Relaxed surfaces of Sr2AsCl (R-3m)

Miller indices refer to the conventional cell with roughly a = 4.5 Å, c = 21.6 Å. A slab's termination, or an adsorbate's site, needn't be the most stable one. Unless it was free, the lattice is the bulk crystal's, which may come from another functional.

A (0001) slab (4 As, 4 Cl and 8 Sr atoms), relaxed in r2SCAN+rVV10:
16
Lattice="4.4955 0 0 0 7.7865 0 0 0 29.3948" pbc="T T F"
Cl 0 0.137 7.931
Sr 2.248 6.663 9.495
Sr 0 2.402 9.752
As 0 5.17 11.028
As 2.248 1.258 11.385
Sr 2.248 3.962 12.708
Sr 0 7.652 12.852
Cl 0 2.723 14.716
Cl 2.248 6.362 14.678
Sr 2.248 1.432 16.543
Sr 0 5.122 16.687
As 0 0.04 18.01
As 2.248 3.914 18.366
Sr 2.248 6.682 19.643
Sr 0 2.421 19.9
Cl 2.248 1.161 21.464

A (0001) slab (2 As, 2 Cl and 4 Sr atoms), relaxed in r2SCAN+rVV10 with the first 3 atoms held:
8
Lattice="4.4955 0 0 -2.2478 3.8932 0 0 0 27.4794" pbc="T T F"
As 2.248 1.298 11.199
Sr 0 0 12.782
Cl 0 2.595 14.697
Cl 0 0 7.952
Sr 0 2.595 9.275
Sr 2.248 1.298 16.435
As 0 0 18.121
Sr 0 2.595 19.627

A (10-14) slab (5 As, 5 Cl and 10 Sr atoms), relaxed in r2SCAN+rVV10:
20
Lattice="4.4955 0 0 0 8.7126 0 0 0 28.105" pbc="T T F"
As 2.248 6.391 7.746
Sr 0 4.447 7.822
Cl 2.248 2.176 7.893
Sr 0 8.442 7.908
Sr 2.248 6.671 10.806
Cl 0 4.353 10.91
As 0 8.707 10.925
Sr 2.248 2.039 11.018
Sr 0 0.273 13.948
As 2.248 2.32 14.053
Cl 2.248 6.676 14.053
Sr 0 4.366 14.157
Sr 2.248 2.6 17.087
Cl 0 0.286 17.195
As 0 4.645 17.18
Sr 2.248 6.681 17.299
Cl 2.248 2.463 20.213
Sr 0 4.91 20.197
Sr 0 0.192 20.283
As 2.248 6.961 20.359

A (10-17) slab (14 As, 14 Cl and 28 Sr atoms), relaxed in r2SCAN+rVV10:
56
Lattice="8.9911 0 0 -2.2478 11.4668 0 0 0 32.0305" pbc="T T F"
Cl -0.007 6.184 7.814
Sr 2.092 4.132 8.418
Sr 6.904 4.126 8.431
As 4.494 2.221 8.761
As 0.01 2.059 8.956
Sr 2.307 0.293 9.463
Sr 6.696 0.305 9.465
Cl 6.676 9.602 10.136
Cl 2.293 9.653 10.157
Sr -0.012 7.294 10.66
Sr 4.511 7.379 10.892
As 2.264 5.334 11.211
As 6.732 5.312 11.234
Sr 4.488 3.328 11.637
Sr 0.013 3.32 11.748
Cl 2.302 1.114 12.448
Cl 6.692 1.106 12.445
Sr 2.245 10.367 13.207
Sr 6.747 10.369 13.154
As -0.004 8.368 13.592
As 4.5 8.374 13.701
Sr 2.233 6.38 14.074
Sr 6.76 6.375 14.095
Cl 0.019 4.193 14.81
Cl 4.478 4.177 14.807
Sr 6.721 1.984 15.522
Sr 2.269 2.006 15.584
As 0.003 0.019 15.98
As 2.245 11.448 16.05
Sr -0.021 9.461 16.447
Sr 4.518 9.483 16.508
Cl 2.229 7.273 17.22
Cl 6.761 7.29 17.224
Sr 4.479 5.091 17.936
Sr 0.015 5.087 17.956
As 6.739 3.093 18.33
As 2.252 3.099 18.439
Sr 0.003 1.099 18.824
Sr 4.492 1.097 18.877
Cl -0.054 10.353 19.582
Cl 4.546 10.361 19.585
Sr 2.235 8.146 20.283
Sr 6.75 8.139 20.394
As -0.016 6.133 20.819
As 4.507 6.155 20.796
Sr 6.728 4.088 21.139
Sr 2.259 4.173 21.371
Cl -0.045 1.814 21.873
Cl 4.563 1.865 21.894
Sr -0.059 11.174 22.568
Sr 4.543 11.162 22.566
As 2.238 9.408 23.074
As 6.745 9.246 23.27
Sr 0.155 7.335 23.613
Sr 4.335 7.341 23.6
Cl 2.255 5.283 24.217

A (1 0 -1 10) slab (7 As, 7 Cl and 14 Sr atoms), relaxed in r2SCAN+rVV10:
28
Lattice="4.4955 0 0 0 14.7438 0 0 0 28.0419" pbc="T T F"
Sr 0 7.135 7.767
As 2.248 5.332 8.447
Cl 0 12.881 8.684
Sr 0 3.592 9.424
Sr 2.248 11.087 9.513
As 0 8.967 10.142
Cl 2.248 1.713 10.389
Sr 2.248 7.094 11.04
Sr 0 14.23 11.351
Cl 0 5.026 12.131
As 2.248 12.331 12.239
Sr 0 10.449 12.894
Sr 2.248 2.913 13.245
As 0 1.036 14.021
Cl 2.248 8.408 14.021
Sr 2.248 13.904 14.797
Sr 0 6.368 15.148
As 2.248 4.486 15.803
Cl 0 11.79 15.911
Sr 0 2.587 16.691
Sr 2.248 9.722 17.002
Cl 2.248 0.36 17.653
As 0 7.85 17.9
Sr 2.248 5.73 18.529
Sr 0 13.224 18.618
Cl 0 3.936 19.358
As 2.248 11.485 19.595
Sr 0 9.682 20.275
